Relaxed surfaces of ZnGa3Mn4 (P4/mmm)

Miller indices refer to the conventional cell with roughly a = 5.4 Å, c = 3.7 Å. A slab's termination, or an adsorbate's site, needn't be the most stable one. Unless it was free, the lattice is the bulk crystal's, which may come from another functional.

A (201) slab (30 Ga, 40 Mn and 10 Zn atoms), relaxed in r2SCAN:
80
Lattice="10.7296 0 0 4.9537 9.5176 0 0 0 23.1358" pbc="T T F"
Ga 9.299 2.387 6.915
Ga 13.188 4.748 6.894
Ga 6.411 7.146 6.915
Ga 10.3 9.506 6.894
Zn 0.011 0.007 7.001
Zn 7.853 4.766 7.001
Mn 2.716 0.007 7.094
Mn 8.048 0.006 7.126
Mn 1.26 2.406 7.094
Ga 3.925 2.382 7.074
Mn 6.609 2.378 7.126
Mn 5.161 4.765 7.126
Mn 10.558 4.765 7.094
Mn 3.721 7.137 7.126
Ga 11.766 7.141 7.074
Mn 9.101 7.165 7.094
Ga 1.437 0.872 9.294
Ga 6.773 0.854 9.347
Mn 9.476 0.87 9.321
Zn 5.348 3.245 9.348
Mn 8.034 3.245 9.321
Ga 10.685 3.229 9.302
Ga 3.885 5.613 9.347
Mn 6.588 5.628 9.321
Ga 9.278 5.631 9.294
Mn 5.146 8.004 9.321
Ga 7.797 7.988 9.302
Zn 13.189 8.004 9.348
Mn 4.124 0.868 9.37
Mn 2.674 3.258 9.37
Mn 11.966 5.627 9.37
Mn 10.516 8.016 9.37
Mn 10.933 1.753 11.542
Mn 9.491 4.129 11.542
Mn 8.045 6.512 11.542
Mn 6.603 8.888 11.542
Zn 2.888 1.753 11.568
Mn 5.573 1.752 11.594
Ga 8.253 1.753 11.568
Mn 4.127 4.135 11.594
Ga 6.809 4.132 11.568
Ga 12.174 4.132 11.568
Ga 5.365 6.511 11.568
Zn 10.73 6.511 11.568
Mn 13.415 6.511 11.594
Ga 9.286 8.891 11.568
Mn 11.968 8.893 11.594
Ga 14.65 8.891 11.568
Mn 3.102 0.248 13.766
Zn 0.428 0.26 13.787
Ga 5.82 0.276 13.834
Mn 8.471 0.26 13.815
Mn 1.652 2.637 13.766
Ga 4.339 2.633 13.842
Mn 7.03 2.635 13.815
Ga 9.733 2.651 13.789
Ga 2.932 5.035 13.834
Mn 5.583 5.019 13.815
Zn 8.27 5.019 13.787
Mn 10.943 5.006 13.766
Mn 4.142 7.394 13.815
Ga 6.845 7.41 13.789
Mn 9.493 7.396 13.766
Ga 12.181 7.392 13.842
Mn 4.516 1.099 16.042
Mn 9.896 1.127 16.01
Mn 3.06 3.498 16.042
Mn 8.457 3.499 16.01
Mn 7.008 5.886 16.01
Mn 12.358 5.858 16.042
Mn 5.569 8.258 16.01
Mn 10.902 8.257 16.042
Ga 1.851 1.123 16.061
Zn 5.764 3.498 16.135
Ga 9.693 5.882 16.061
Zn 13.606 8.257 16.135
Ga 7.207 1.118 16.221
Ga 11.159 3.516 16.242
Ga 4.319 5.876 16.221
Ga 8.271 8.275 16.242

A (101) slab (24 Ga, 32 Mn and 8 Zn atoms), relaxed in r2SCAN with the first 24 atoms held:
64
Lattice="6.6539 0 0 0 11.1331 0 0 0 25.7183" pbc="T T F"
Mn 2.49 1.396 10.949
Mn 2.49 4.17 10.949
Mn 2.49 6.963 10.949
Mn 2.49 9.737 10.949
Ga 0.331 0 11.714
Ga 0.331 2.783 11.714
Ga 0.331 5.567 11.714
Ga 0.331 8.35 11.714
Mn 4.826 1.396 12.479
Mn 4.826 4.17 12.479
Mn 4.826 6.963 12.479
Mn 4.826 9.737 12.479
Zn 2.66 0 13.239
Ga 2.66 2.783 13.239
Zn 2.66 5.567 13.239
Ga 2.66 8.35 13.239
Mn 0.493 1.396 13.999
Mn 0.493 4.17 13.999
Mn 0.493 6.963 13.999
Mn 0.493 9.737 13.999
Ga 4.988 0 14.764
Ga 4.988 2.783 14.764
Ga 4.988 5.567 14.764
Ga 4.988 8.35 14.764
Ga 6.299 2.783 7.23
Ga 6.299 8.35 7.23
Zn 6.46 0 7.274
Zn 6.46 5.567 7.274
Mn 4.303 1.379 7.936
Mn 4.303 4.187 7.936
Mn 4.303 6.946 7.936
Mn 4.303 9.754 7.936
Ga 2.169 0 8.533
Ga 2.16 2.783 8.47
Ga 2.169 5.567 8.533
Ga 2.16 8.35 8.47
Mn 0.143 1.404 9.47
Mn 0.143 4.163 9.47
Mn 0.143 6.97 9.47
Mn 0.143 9.729 9.47
Zn 4.634 0 10.204
Ga 4.625 2.783 10.191
Zn 4.634 5.567 10.204
Ga 4.625 8.35 10.191
Mn 2.833 1.394 15.533
Mn 2.833 4.172 15.533
Mn 2.833 6.961 15.533
Mn 2.833 9.739 15.533
Zn 0.668 0 16.261
Ga 0.686 2.783 16.262
Zn 0.668 5.567 16.261
Ga 0.686 8.35 16.262
Mn 5.196 1.397 17.114
Mn 5.196 4.169 17.114
Mn 5.196 6.964 17.114
Mn 5.196 9.736 17.114
Ga 3.12 0 17.887
Ga 3.12 5.567 17.887
Ga 3.209 2.783 18.032
Ga 3.209 8.35 18.032
Mn 0.964 1.375 18.478
Mn 0.964 4.192 18.478
Mn 0.964 6.941 18.478
Mn 0.964 9.758 18.478

A (111) slab (12 Ga, 16 Mn and 4 Zn atoms, net moment 1.2 μB), relaxed in r2SCAN with the first 16 atoms held:
32
Lattice="6.6539 0 0 -1.997 6.3471 0 0 0 23.6451" pbc="T T F"
Mn 2.166 0.859 9.815
Ga 0 2.441 9.815
Mn 4.487 4.023 9.815
Ga 2.328 5.615 9.815
Mn 2.166 3.292 11.147
Mn 6.484 0.124 11.156
Ga 4.325 1.708 11.152
Zn 0 4.882 11.152
Ga 1.997 0.976 12.489
Mn -0.169 2.557 12.489
Ga 4.325 4.149 12.489
Mn 2.166 5.741 12.489
Ga 6.322 0.243 13.826
Mn 4.163 1.827 13.822
Zn 1.997 3.417 13.826
Mn -0.169 5.006 13.831
Ga 2.301 0.651 7.114
Mn 0.133 2.302 7.109
Ga 4.727 3.957 7.114
Mn 2.501 5.53 7.109
Ga 2.392 3.127 8.273
Mn 4.509 1.574 8.411
Zn -1.952 6.314 8.371
Mn 0.193 4.74 8.481
Mn 1.83 1.112 15.191
Mn 4.145 4.268 15.191
Ga -0.365 2.7 15.335
Ga 1.972 5.885 15.335
Zn 3.999 1.948 16.44
Mn 6.18 0.348 16.505
Mn 1.848 3.526 16.505
Ga -0.312 5.111 16.603
